Relaxed structures from a DFT study of Hf on Si's site at the coherent twin boundary on (111) in Si (Fd-3m)

They can include metastable forms, forms that only their symmetry keeps from distorting, and reference structures, such as a clean host or a free molecule. Many lattices were held, and may come from another functional. Learned potentials proposed many of the starting structures, and made any amorphous part.

A periodic cell with the fault and a point defect at one site (1 Hf and 287 Si atoms), relaxed in r2SCAN:
288
Lattice="11.54 -6.6626 0 0 13.3252 0 0 0 37.7229" pbc="T T T"
Hf 10.91 6.299 0.247
Si 5.79 -3.314 2.338
Si 9.629 -3.311 2.348
Si 3.877 0.009 2.339
Si 7.719 0.025 2.338
Si 5.788 3.342 2.336
Si 1.946 3.353 2.339
Si 9.663 3.362 2.323
Si 0.025 6.672 2.338
Si 3.88 6.673 2.338
Si 7.743 6.688 2.323
Si 1.947 9.996 2.348
Si 0.16 0.093 2.607
Si 7.714 -4.423 3.128
Si 5.801 -1.091 3.128
Si 9.639 -1.09 3.131
Si 3.864 2.231 3.128
Si 7.724 2.253 3.115
Si 1.956 5.57 3.128
Si 5.813 5.564 3.115
Si 9.682 5.59 3.139
Si 0.026 8.892 3.128
Si 3.876 8.893 3.131
Si 2.024 -1.138 3.214
Si 0.027 2.322 3.214
Si 7.717 -4.426 5.485
Si 1.986 -1.116 5.547
Si 5.8 -1.095 5.486
Si 9.642 -1.09 5.49
Si 3.873 2.237 5.484
Si 7.724 2.243 5.476
Si 0.025 2.279 5.547
Si 1.951 5.571 5.486
Si 5.804 5.568 5.476
Si 9.648 5.57 5.496
Si 0.025 8.897 5.485
Si 3.876 8.896 5.489
Si 9.642 -5.529 6.276
Si 3.902 -2.22 6.309
Si 7.722 -2.205 6.271
Si 1.953 1.128 6.278
Si 5.8 1.128 6.264
Si 9.64 1.129 6.271
Si 0.028 4.49 6.309
Si 3.877 4.459 6.264
Si 7.721 4.458 6.272
Si 1.951 7.79 6.271
Si 5.798 7.785 6.271
Si 0.033 11.115 6.276
Si 9.637 -5.539 8.629
Si 7.717 -2.208 8.626
Si 1.948 1.125 8.629
Si 5.795 1.125 8.62
Si 9.638 1.126 8.625
Si 3.872 4.457 8.62
Si 7.716 4.455 8.626
Si 1.946 7.789 8.626
Si 5.794 7.784 8.625
Si 0.021 11.116 8.629
Si 3.885 -2.215 8.651
Si 0.024 4.473 8.651
Si 5.804 -3.325 9.428
Si 9.64 -3.316 9.415
Si 0.023 0.014 9.412
Si 3.873 0.014 9.414
Si 7.716 0.013 9.412
Si 1.948 3.348 9.414
Si 5.792 3.345 9.411
Si 9.637 3.345 9.416
Si 0.022 6.69 9.428
Si 3.869 6.676 9.412
Si 7.714 6.675 9.416
Si 1.948 10.008 9.415
Si 5.792 -3.325 11.796
Si 9.633 -3.321 11.788
Si 0.017 0.01 11.785
Si 3.865 0.011 11.787
Si 7.71 0.01 11.786
Si 1.942 3.343 11.787
Si 5.786 3.341 11.785
Si 9.632 3.341 11.788
Si 0.016 6.679 11.796
Si 3.863 6.673 11.786
Si 7.709 6.672 11.788
Si 1.94 10.004 11.788
Si 9.632 -5.543 12.574
Si 3.864 -2.211 12.573
Si 7.711 -2.21 12.578
Si 1.939 1.12 12.572
Si 5.787 1.121 12.574
Si 9.629 1.122 12.578
Si 0.016 4.453 12.573
Si 3.863 4.452 12.574
Si 7.708 4.451 12.574
Si 1.941 7.784 12.578
Si 5.785 7.779 12.578
Si 0.015 11.114 12.574
Si 9.627 -5.546 14.926
Si 3.857 -2.214 14.925
Si 7.705 -2.214 14.928
Si 1.934 1.117 14.925
Si 5.781 1.117 14.926
Si 9.626 1.117 14.928
Si 0.011 4.448 14.925
Si 3.858 4.448 14.926
Si 7.703 4.448 14.926
Si 1.935 7.78 14.928
Si 5.78 7.778 14.928
Si 0.01 11.111 14.926
Si 7.703 -4.436 15.709
Si 1.933 -1.104 15.708
Si 5.78 -1.104 15.709
Si 9.627 -1.104 15.71
Si 0.01 2.227 15.708
Si 3.856 2.227 15.708
Si 7.702 2.227 15.71
Si 1.933 5.558 15.709
Si 5.78 5.557 15.71
Si 9.626 5.558 15.709
Si 0.009 8.89 15.709
Si 3.857 8.89 15.71
Si 7.697 -4.44 18.063
Si 1.927 -1.108 18.062
Si 5.774 -1.108 18.063
Si 9.621 -1.108 18.063
Si 0.004 2.223 18.062
Si 3.851 2.223 18.062
Si 7.697 2.224 18.063
Si 1.927 5.555 18.063
Si 5.774 5.554 18.063
Si 9.621 5.555 18.063
Si 0.004 8.886 18.063
Si 3.851 8.886 18.063
Si 5.773 -3.33 18.846
Si 9.62 -3.33 18.846
Si 0.003 0.002 18.846
Si 3.849 0.002 18.845
Si 7.696 0.002 18.846
Si 1.926 3.333 18.846
Si 5.773 3.333 18.846
Si 9.62 3.333 18.846
Si 0.003 6.665 18.846
Si 3.85 6.665 18.846
Si 7.697 6.664 18.846
Si 1.926 9.996 18.846
Si 9.614 -3.333 21.2
Si 3.844 -0.001 21.199
Si 7.691 -0.002 21.199
Si 11.537 -0.001 21.2
Si 1.921 3.33 21.199
Si 5.768 3.33 21.199
Si 9.614 3.33 21.2
Si 3.844 6.661 21.199
Si 7.691 6.661 21.2
Si 11.538 6.661 21.2
Si 1.921 9.993 21.2
Si 5.767 9.992 21.2
Si 7.689 -2.224 21.981
Si 11.537 -2.223 21.983
Si 1.92 1.108 21.983
Si 5.767 1.109 21.981
Si 9.612 1.109 21.984
Si 3.844 4.439 21.981
Si 7.69 4.44 21.984
Si 11.537 4.44 21.984
Si 1.919 7.771 21.981
Si 5.767 7.77 21.984
Si 9.613 7.771 21.984
Si 3.843 11.102 21.983
Si 7.683 -2.227 24.334
Si 11.531 -2.226 24.336
Si 1.915 1.105 24.337
Si 5.761 1.107 24.334
Si 9.606 1.106 24.338
Si 3.839 4.436 24.334
Si 7.685 4.436 24.339
Si 11.531 4.436 24.338
Si 1.913 7.767 24.334
Si 5.761 7.766 24.338
Si 9.608 7.768 24.338
Si 3.838 11.099 24.336
Si 11.531 -4.448 25.12
Si 5.76 -1.114 25.116
Si 9.605 -1.117 25.116
Si 3.838 2.216 25.119
Si 7.681 2.216 25.122
Si 11.53 2.215 25.12
Si 1.916 5.545 25.116
Si 5.76 5.544 25.122
Si 9.607 5.547 25.121
Si 3.835 8.876 25.116
Si 7.683 8.877 25.12
Si 1.914 12.209 25.12
Si 11.526 -4.45 27.472
Si 5.755 -1.113 27.466
Si 9.599 -1.122 27.466
Si 3.833 2.213 27.471
Si 7.674 2.213 27.476
Si 11.525 2.21 27.472
Si 1.914 5.541 27.466
Si 5.754 5.539 27.476
Si 9.602 5.544 27.473
Si 3.828 8.873 27.466
Si 7.676 8.875 27.472
Si 1.91 12.207 27.472
Si 11.526 -0.019 28.243
Si 5.747 9.991 28.243
Si 9.601 -3.341 28.257
Si 3.832 -0.007 28.258
Si 7.679 -0.009 28.26
Si 1.91 3.322 28.258
Si 5.75 3.319 28.272
Si 9.599 3.321 28.257
Si 3.832 6.654 28.26
Si 7.675 6.652 28.257
Si 11.525 6.654 28.26
Si 1.908 9.985 28.257
Si 9.593 -3.344 30.629
Si 3.827 -0.008 30.63
Si 7.673 -0.012 30.635
Si 11.522 -0.034 30.61
Si 1.907 3.319 30.63
Si 9.592 3.315 30.63
Si 7.667 6.649 30.629
Si 3.827 6.651 30.635
Si 11.523 6.653 30.633
Si 1.901 9.98 30.629
Si 5.732 9.994 30.61
Si 5.736 3.312 30.651
Si 11.523 -4.449 31.416
Si 5.748 -1.118 31.421
Si 9.596 -1.125 31.419
Si 3.81 2.199 31.449
Si 7.668 2.208 31.427
Si 11.518 2.182 31.38
Si 1.906 5.537 31.421
Si 5.747 5.536 31.427
Si 9.596 5.54 31.411
Si 3.824 8.873 31.419
Si 7.649 8.883 31.38
Si 1.908 12.204 31.416
Si 11.517 2.166 33.718
Si 7.635 8.891 33.718
Si 11.531 -4.451 33.767
Si 5.746 -1.116 33.777
Si 9.597 -1.125 33.775
Si 3.78 2.182 33.814
Si 7.661 2.206 33.782
Si 1.906 5.534 33.777
Si 5.741 5.532 33.782
Si 9.593 5.539 33.763
Si 3.824 8.873 33.775
Si 1.91 12.211 33.767
Si 11.53 4.383 34.448
Si 9.561 7.794 34.448
Si 7.67 -2.228 34.556
Si 11.52 -2.232 34.564
Si 5.731 1.102 34.573
Si 9.592 1.098 34.554
Si 3.82 4.412 34.573
Si 7.676 4.432 34.554
Si 1.906 7.756 34.556
Si 5.747 7.758 34.554
Si 3.827 11.093 34.564
Si 1.855 1.071 34.655
Si 9.481 -5.329 36.752
Si 0.125 10.875 36.752
Si 3.853 -2.215 36.921
Si 7.657 -2.172 36.917
Si 5.7 1.114 36.931
Si 9.594 1.094 36.913
Si 0.008 4.445 36.922
Si 3.814 4.379 36.931
Si 7.71 4.452 36.908
Si 1.947 7.718 36.917
Si 5.745 7.762 36.913
Si 1.645 0.95 37.036
Si 9.583 -3.224 37.714
Si 3.741 0.01 37.707
Si 7.64 0.031 37.705
Si 11.537 0.001 37.705
Si 1.879 3.235 37.707
Si 5.772 3.333 37.704
Si 9.652 3.323 37.674
Si 3.847 6.601 37.705
Si 7.704 6.698 37.674
Si 1.999 9.911 37.714
Si 5.769 9.991 37.705

A periodic cell with the fault and a point defect at one site (1 Hf and 287 Si atoms), relaxed in r2SCAN:
288
Lattice="11.54 -6.6626 0 0 13.3252 0 0 0 37.7229" pbc="T T T"
Si 5.759 -3.325 2.315
Si 9.615 -3.331 2.326
Si 0 0 2.334
Si 3.848 0.001 2.326
Si 7.694 0 2.331
Si 1.926 3.332 2.326
Si 5.782 3.337 2.315
Si 9.617 3.33 2.326
Si 0.001 6.65 2.315
Si 3.847 6.662 2.331
Si 7.692 6.664 2.326
Si 1.924 9.992 2.326
Si 7.68 -4.434 3.088
Si 1.926 -1.112 3.114
Si 5.769 -1.11 3.114
Si 9.617 -1.112 3.114
Si 0.001 2.224 3.114
Si 3.862 2.229 3.088
Si 7.696 2.221 3.114
Si 1.925 5.55 3.114
Si 5.772 5.553 3.114
Si 9.615 5.551 3.114
Si 0.001 8.867 3.089
Si 3.846 8.884 3.114
Si 7.674 -4.431 5.434
Si 3.868 2.232 5.433
Si 0 8.86 5.434
Si 1.929 -1.114 5.47
Si 5.77 -1.11 5.471
Si 9.617 -1.112 5.471
Si 0.001 2.227 5.469
Si 7.694 2.22 5.471
Si 9.611 5.549 5.47
Si 1.925 5.552 5.471
Si 5.771 5.553 5.471
Si 3.846 8.883 5.471
Si 9.591 -5.537 6.206
Si 1.952 1.126 6.206
Si 0.001 11.073 6.206
Si 3.85 -2.223 6.26
Si 7.693 -2.221 6.256
Si 5.772 1.111 6.256
Si 9.617 1.108 6.256
Si 0.001 4.445 6.26
Si 3.849 4.442 6.256
Si 7.691 4.44 6.26
Si 1.924 7.772 6.256
Si 5.769 7.774 6.256
Si 9.442 -5.452 8.534
Si 2.1 1.212 8.534
Si 0 10.901 8.535
Si 3.849 -2.223 8.615
Si 7.675 -2.199 8.613
Si 5.8 1.115 8.613
Si 9.608 1.082 8.614
Si 0.001 4.443 8.615
Si 7.692 4.44 8.615
Si 3.867 4.464 8.614
Si 1.934 7.744 8.613
Si 5.742 7.779 8.613
Si 5.771 -3.331 9.406
Si 9.593 -3.289 9.409
Hf 0.002 -0.001 9.437
Si 3.897 -0.001 9.409
Si 7.694 -0.001 9.41
Si 5.77 3.331 9.406
Si 9.592 3.288 9.409
Si 1.949 3.373 9.409
Si 0.001 6.661 9.406
Si 3.848 6.663 9.41
Si 7.645 6.662 9.409
Si 1.949 9.95 9.409
Si 5.771 -3.333 11.782
Si 9.613 -3.331 11.786
Si 3.851 0.002 11.786
Si 7.694 -0.001 11.785
Si 1.93 3.332 11.786
Si 5.771 3.33 11.782
Si 9.618 3.325 11.786
Si 0.001 6.662 11.782
Si 3.847 6.662 11.785
Si 7.691 6.665 11.786
Si 1.923 9.988 11.786
Si 0.001 -0.002 12.011
Si 9.585 -5.534 12.621
Si 3.848 -2.222 12.569
Si 7.692 -2.221 12.576
Si 1.957 1.128 12.621
Si 5.772 1.111 12.576
Si 9.617 1.106 12.576
Si 0.001 4.441 12.569
Si 3.85 4.442 12.576
Si 7.693 4.441 12.569
Si 1.923 7.769 12.576
Si 5.769 7.773 12.576
Si 0 11.065 12.621
Si 3.847 -2.221 14.925
Si 7.692 -2.221 14.931
Si 5.774 1.112 14.931
Si 9.619 1.107 14.932
Si 0.002 4.44 14.925
Si 3.851 4.441 14.932
Si 7.696 4.441 14.926
Si 1.924 7.769 14.931
Si 5.769 7.775 14.932
Si 9.594 -5.539 14.964
Si 1.948 1.123 14.964
Si 0.001 11.076 14.964
Si 7.677 -4.433 15.739
Si 1.926 -1.112 15.716
Si 5.769 -1.11 15.713
Si 9.617 -1.114 15.712
Si 0.001 2.222 15.716
Si 3.865 2.229 15.739
Si 7.697 2.22 15.713
Si 1.925 5.549 15.713
Si 5.773 5.553 15.712
Si 9.616 5.551 15.716
Si 0.001 8.863 15.74
Si 3.845 8.883 15.713
Si 7.685 -4.437 18.087
Si 1.926 -1.112 18.07
Si 5.77 -1.11 18.069
Si 9.619 -1.112 18.068
Si 0.002 2.222 18.07
Si 3.858 2.226 18.087
Si 7.697 2.221 18.069
Si 1.925 5.55 18.069
Si 5.773 5.552 18.068
Si 9.617 5.551 18.07
Si 0.002 8.872 18.087
Si 3.847 8.884 18.069
Si 5.764 -3.328 18.863
Si 9.617 -3.331 18.856
Si 0.001 -0.001 18.851
Si 3.849 0 18.856
Si 7.695 -0.001 18.851
Si 1.926 3.331 18.856
Si 5.779 3.335 18.863
Si 9.618 3.33 18.857
Si 0.002 6.653 18.863
Si 3.848 6.662 18.851
Si 7.694 6.663 18.856
Si 1.925 9.992 18.856
Si 5.768 -3.33 21.214
Si 9.619 -3.332 21.209
Si 0.002 -0.001 21.206
Si 3.849 -0.001 21.21
Si 7.695 -0.001 21.206
Si 1.925 3.331 21.21
Si 5.776 3.333 21.214
Si 9.618 3.331 21.21
Si 0.002 6.657 21.214
Si 3.848 6.662 21.206
Si 7.695 6.662 21.209
Si 1.926 9.993 21.21
Si 9.618 -5.553 21.991
Si 3.846 -2.22 21.997
Si 7.694 -2.221 21.992
Si 1.925 1.11 21.991
Si 5.772 1.11 21.992
Si 9.618 1.109 21.992
Si 0.001 4.438 21.997
Si 3.849 4.442 21.992
Si 7.697 4.443 21.997
Si 1.925 7.771 21.992
Si 5.771 7.773 21.992
Si 0.002 11.104 21.991
Si 9.619 -5.553 24.345
Si 3.847 -2.221 24.349
Si 7.695 -2.221 24.345
Si 1.925 1.109 24.345
Si 5.772 1.11 24.345
Si 9.618 1.109 24.346
Si 0.002 4.44 24.349
Si 3.849 4.441 24.345
Si 7.696 4.442 24.349
Si 1.925 7.772 24.345
Si 5.771 7.772 24.345
Si 0.002 11.104 24.345
Si 7.695 -4.443 25.127
Si 1.924 -1.111 25.129
Si 5.772 -1.111 25.129
Si 9.618 -1.111 25.129
Si 0.002 2.219 25.129
Si 3.848 2.22 25.127
Si 7.695 2.22 25.129
Si 1.925 5.551 25.129
Si 5.771 5.552 25.129
Si 9.619 5.552 25.129
Si 0.002 8.883 25.127
Si 3.848 8.882 25.129
Si 7.695 -4.443 27.479
Si 1.925 -1.111 27.481
Si 5.772 -1.111 27.48
Si 9.618 -1.111 27.48
Si 0.002 2.22 27.48
Si 3.849 2.22 27.479
Si 7.695 2.22 27.48
Si 1.925 5.551 27.48
Si 5.772 5.551 27.48
Si 9.619 5.552 27.48
Si 0.002 8.883 27.479
Si 3.848 8.883 27.48
Si 5.772 -3.332 28.266
Si 9.618 -3.332 28.266
Si 0.002 -0.001 28.266
Si 3.848 -0.001 28.266
Si 7.695 -0.001 28.266
Si 1.925 3.33 28.266
Si 5.771 3.33 28.266
Si 9.619 3.33 28.266
Si 0.002 6.662 28.266
Si 3.848 6.662 28.266
Si 7.695 6.662 28.266
Si 1.925 9.993 28.266
Si 5.772 -3.332 30.638
Si 9.618 -3.332 30.639
Si 0.002 -0.001 30.637
Si 3.848 0 30.638
Si 7.695 -0.001 30.638
Si 1.925 3.33 30.638
Si 5.771 3.331 30.638
Si 9.618 3.331 30.638
Si 0.001 6.662 30.638
Si 3.848 6.662 30.638
Si 7.695 6.662 30.639
Si 1.925 9.993 30.638
Si 7.695 -4.442 31.426
Si 1.924 -1.11 31.424
Si 5.772 -1.111 31.424
Si 9.618 -1.111 31.424
Si 0.002 2.219 31.424
Si 3.848 2.22 31.425
Si 7.695 2.22 31.424
Si 1.925 5.552 31.424
Si 5.771 5.552 31.424
Si 9.619 5.552 31.424
Si 0.002 8.883 31.425
Si 3.848 8.883 31.424
Si 7.694 -4.442 33.778
Si 1.923 -1.11 33.775
Si 5.771 -1.111 33.775
Si 9.617 -1.111 33.775
Si 0.001 2.218 33.775
Si 3.848 2.22 33.778
Si 7.695 2.22 33.775
Si 1.924 5.551 33.775
Si 5.771 5.552 33.775
Si 9.619 5.552 33.775
Si 0.001 8.883 33.777
Si 3.847 8.883 33.775
Si 9.618 -5.553 34.56
Si 3.846 -2.22 34.554
Si 7.694 -2.221 34.559
Si 1.924 1.11 34.56
Si 5.772 1.11 34.559
Si 9.617 1.11 34.559
Si 0.001 4.439 34.554
Si 3.848 4.442 34.559
Si 7.696 4.442 34.554
Si 1.925 7.772 34.559
Si 5.771 7.772 34.559
Si 0.001 11.104 34.56
Si 9.617 -5.553 36.915
Si 3.844 -2.219 36.905
Si 7.693 -2.22 36.913
Si 1.923 1.11 36.915
Si 5.772 1.11 36.913
Si 9.617 1.109 36.913
Si 0.001 4.438 36.905
Si 3.848 4.442 36.913
Si 7.697 4.443 36.905
Si 1.924 7.772 36.913
Si 5.769 7.773 36.913
Si 0.001 11.105 36.914
Si 5.765 -3.328 37.687
Si 9.618 -3.331 37.695
Si 0.001 0 37.701
Si 3.848 -0.001 37.695
Si 7.694 0 37.699
Si 1.924 3.332 37.695
Si 5.777 3.334 37.688
Si 9.617 3.331 37.695
Si 0.001 6.656 37.688
Si 3.848 6.662 37.699
Si 7.694 6.662 37.695
Si 1.925 9.993 37.695

A periodic cell with the fault and a point defect at one site (1 Hf and 287 Si atoms), relaxed in r2SCAN:
288
Lattice="11.54 -6.6626 0 0 13.3252 0 0 0 37.7229" pbc="T T T"
Si 5.769 -3.329 2.331
Si 9.606 -3.324 2.313
Si 0 0.001 2.334
Si 3.847 0.001 2.334
Si 7.692 0.003 2.331
Si 1.923 3.334 2.334
Si 5.781 3.339 2.313
Si 9.618 3.333 2.331
Si 0 6.663 2.331
Si 3.847 6.663 2.331
Si 7.695 6.665 2.331
Si 1.923 9.983 2.313
Si 7.693 -4.438 3.113
Si 11.523 -4.43 3.097
Si 5.771 -1.109 3.119
Si 9.615 -1.109 3.112
Si 3.864 2.232 3.097
Si 7.694 2.224 3.113
Si 1.924 5.555 3.119
Si 5.772 5.554 3.113
Si 9.617 5.554 3.119
Si 0.001 8.883 3.113
Si 3.846 8.883 3.113
Si 1.924 12.197 3.097
Si 11.52 -4.43 5.446
Si 3.866 2.233 5.446
Si 1.923 12.192 5.446
Si 7.693 -4.442 5.469
Si 5.774 -1.112 5.476
Si 9.616 -1.11 5.469
Si 7.693 2.221 5.469
Si 1.923 5.557 5.476
Si 5.77 5.552 5.469
Si 9.613 5.55 5.476
Si 0 8.884 5.469
Si 3.847 8.884 5.469
Si 1.923 1.11 6.115
Si 3.851 -2.223 6.257
Si 7.698 -2.223 6.261
Si 5.774 1.109 6.257
Si 9.617 1.111 6.251
Si 0 4.447 6.257
Si 3.847 4.446 6.257
Si 7.689 4.44 6.261
Si 11.536 4.44 6.257
Si 1.923 7.778 6.261
Si 5.77 7.773 6.252
Si 9.613 7.771 6.257
Si 7.695 -2.223 8.617
Si 11.504 -2.169 8.613
Si 5.832 1.115 8.613
Si 9.616 1.11 8.604
Si 7.692 4.441 8.617
Si 11.513 4.385 8.613
Si 3.882 4.493 8.613
Si 1.923 7.775 8.617
Si 5.769 7.772 8.604
Si 9.554 7.777 8.612
Si 3.874 11.047 8.613
Hf 1.923 1.109 8.724
Si 9.615 -3.331 9.415
Si 7.73 -0.006 9.404
Si 11.525 0.035 9.404
Si 5.772 3.332 9.415
Si 9.593 3.301 9.404
Si 3.86 6.697 9.404
Si 7.656 6.657 9.404
Si 1.924 9.991 9.415
Si 5.793 9.963 9.404
Si 4.061 -0.124 9.483
Si 1.923 3.578 9.483
Si 11.324 6.538 9.483
Si 9.617 -3.333 11.789
Si 3.878 -0.019 11.821
Si 7.699 -0.001 11.779
Si 11.537 0.004 11.779
Si 5.769 3.33 11.789
Si 9.613 3.326 11.779
Si 1.923 3.366 11.821
Si 11.509 6.644 11.821
Si 3.849 6.667 11.779
Si 7.688 6.661 11.779
Si 1.923 9.994 11.789
Si 5.773 9.989 11.779
Si 1.923 1.109 12.544
Si 7.692 -2.221 12.572
Si 11.528 -2.211 12.59
Si 5.785 1.113 12.59
Si 9.616 1.11 12.575
Si 7.693 4.441 12.572
Si 11.535 4.425 12.59
Si 3.857 4.452 12.59
Si 1.923 7.771 12.572
Si 5.769 7.772 12.575
Si 9.601 7.776 12.59
Si 3.851 11.088 12.591
Si 7.692 -2.22 14.927
Si 11.533 -2.216 14.939
Si 1.923 1.11 14.909
Si 5.778 1.113 14.939
Si 9.616 1.11 14.929
Si 3.853 4.447 14.938
Si 7.694 4.442 14.927
Si 11.538 4.433 14.939
Si 1.923 7.772 14.927
Si 5.77 7.773 14.929
Si 9.608 7.776 14.939
Si 3.848 11.096 14.939
Si 7.687 -4.439 15.719
Si 1.923 -1.11 15.707
Si 5.77 -1.111 15.715
Si 9.611 -1.108 15.719
Si 0 2.22 15.707
Si 3.845 2.22 15.707
Si 7.698 2.224 15.719
Si 1.923 5.553 15.714
Si 5.775 5.555 15.719
Si 9.615 5.551 15.714
Si 0 8.877 15.719
Si 3.846 8.877 15.719
Si 7.691 -4.439 18.072
Si 1.923 -1.108 18.063
Si 5.77 -1.109 18.069
Si 9.614 -1.108 18.071
Si 0.001 2.221 18.063
Si 3.845 2.221 18.063
Si 7.695 2.224 18.071
Si 1.923 5.554 18.068
Si 5.772 5.555 18.071
Si 9.616 5.553 18.069
Si 0 8.882 18.072
Si 3.846 8.882 18.072
Si 9.617 -3.331 18.85
Si 0 0.001 18.85
Si 3.846 0.001 18.85
Si 1.923 3.332 18.849
Si 5.769 3.332 18.85
Si 1.923 9.996 18.85
Si 5.768 -3.33 18.854
Si 7.692 0.002 18.854
Si 9.618 3.333 18.854
Si -0.001 6.662 18.854
Si 3.846 6.662 18.854
Si 7.694 6.665 18.854
Si 5.769 -3.329 21.208
Si 9.617 -3.329 21.204
Si 0 0.002 21.204
Si 3.846 0.002 21.204
Si 7.692 0.003 21.208
Si 1.923 3.333 21.204
Si 5.769 3.333 21.204
Si 9.617 3.334 21.208
Si 0 6.664 21.208
Si 3.846 6.664 21.208
Si 7.694 6.665 21.208
Si 1.923 9.997 21.205
Si 9.617 -5.55 21.99
Si 3.846 -2.218 21.99
Si 7.693 -2.219 21.989
Si 1.923 1.113 21.989
Si 5.769 1.113 21.99
Si 9.616 1.113 21.99
Si 0 4.443 21.99
Si 3.846 4.443 21.99
Si 7.692 4.444 21.989
Si 1.923 7.776 21.989
Si 5.769 7.775 21.99
Si 0 11.107 21.99
Si 9.617 -5.549 24.343
Si 3.846 -2.217 24.343
Si 7.694 -2.218 24.343
Si 1.923 1.113 24.343
Si 5.769 1.114 24.343
Si 9.617 1.113 24.344
Si 0 4.444 24.343
Si 3.846 4.444 24.343
Si 7.693 4.445 24.343
Si 1.923 7.777 24.343
Si 5.77 7.776 24.344
Si 0 11.108 24.343
Si 7.693 -4.439 25.126
Si 1.923 -1.107 25.127
Si 5.77 -1.108 25.126
Si 9.617 -1.108 25.126
Si 0 2.224 25.126
Si 3.846 2.224 25.126
Si 7.693 2.224 25.126
Si 1.923 5.555 25.126
Si 5.769 5.555 25.126
Si 9.616 5.555 25.126
Si 0 8.887 25.126
Si 3.846 8.887 25.126
Si 7.694 -4.438 27.478
Si 1.924 -1.107 27.478
Si 5.77 -1.107 27.478
Si 9.617 -1.107 27.478
Si 0 2.224 27.478
Si 3.847 2.224 27.478
Si 7.693 2.224 27.478
Si 1.924 5.556 27.478
Si 5.77 5.555 27.478
Si 9.617 5.556 27.478
Si 0 8.887 27.478
Si 3.847 8.887 27.478
Si 5.77 -3.328 28.264
Si 9.617 -3.328 28.265
Si 0 0.004 28.264
Si 3.847 0.004 28.264
Si 7.694 0.003 28.264
Si 1.923 3.335 28.264
Si 5.77 3.335 28.265
Si 9.617 3.335 28.264
Si 0 6.666 28.264
Si 3.847 6.666 28.264
Si 7.693 6.666 28.264
Si 1.923 9.998 28.265
Si 5.77 -3.328 30.637
Si 9.617 -3.328 30.638
Si 0.001 0.004 30.637
Si 3.846 0.004 30.637
Si 7.694 0.004 30.637
Si 1.924 3.334 30.637
Si 5.77 3.335 30.638
Si 9.617 3.335 30.637
Si 0 6.666 30.637
Si 3.847 6.666 30.637
Si 7.693 6.666 30.637
Si 1.924 9.998 30.638
Si 7.694 -4.438 31.424
Si 1.924 -1.106 31.425
Si 5.77 -1.106 31.422
Si 9.617 -1.106 31.424
Si 0.001 2.224 31.425
Si 3.847 2.225 31.425
Si 7.694 2.224 31.424
Si 1.924 5.555 31.422
Si 5.77 5.556 31.424
Si 9.618 5.556 31.422
Si 0 8.887 31.425
Si 3.847 8.887 31.425
Si 7.693 -4.439 33.777
Si 1.924 -1.107 33.777
Si 5.769 -1.106 33.773
Si 9.617 -1.107 33.777
Si 0.001 2.224 33.777
Si 3.846 2.224 33.777
Si 7.694 2.224 33.777
Si 1.924 5.554 33.773
Si 5.77 5.556 33.777
Si 9.618 5.556 33.773
Si 0 8.887 33.777
Si 3.847 8.887 33.777
Si 9.617 -5.549 34.559
Si 3.847 -2.217 34.559
Si 7.691 -2.216 34.556
Si 1.924 1.114 34.563
Si 5.77 1.113 34.559
Si 9.617 1.114 34.561
Si 0.001 4.445 34.559
Si 3.847 4.445 34.559
Si 7.696 4.447 34.556
Si 1.924 7.774 34.556
Si 5.77 7.776 34.561
Si 0 11.108 34.559
Si 9.617 -5.55 36.913
Si 3.847 -2.218 36.913
Si 7.689 -2.216 36.908
Si 1.924 1.113 36.918
Si 5.77 1.113 36.913
Si 9.617 1.113 36.916
Si 0 4.444 36.913
Si 3.847 4.444 36.913
Si 7.698 4.447 36.908
Si 1.924 7.77 36.908
Si 5.77 7.776 36.916
Si 0 11.107 36.913
Si 5.77 -3.328 37.699
Si 9.611 -3.325 37.686
Si 0 0.002 37.701
Si 3.848 0.002 37.701
Si 7.693 0.003 37.698
Si 1.924 3.335 37.701
Si 5.776 3.337 37.686
Si 9.618 3.335 37.699
Si 0 6.664 37.699
Si 3.847 6.664 37.699
Si 7.695 6.666 37.698
Si 1.924 9.99 37.686
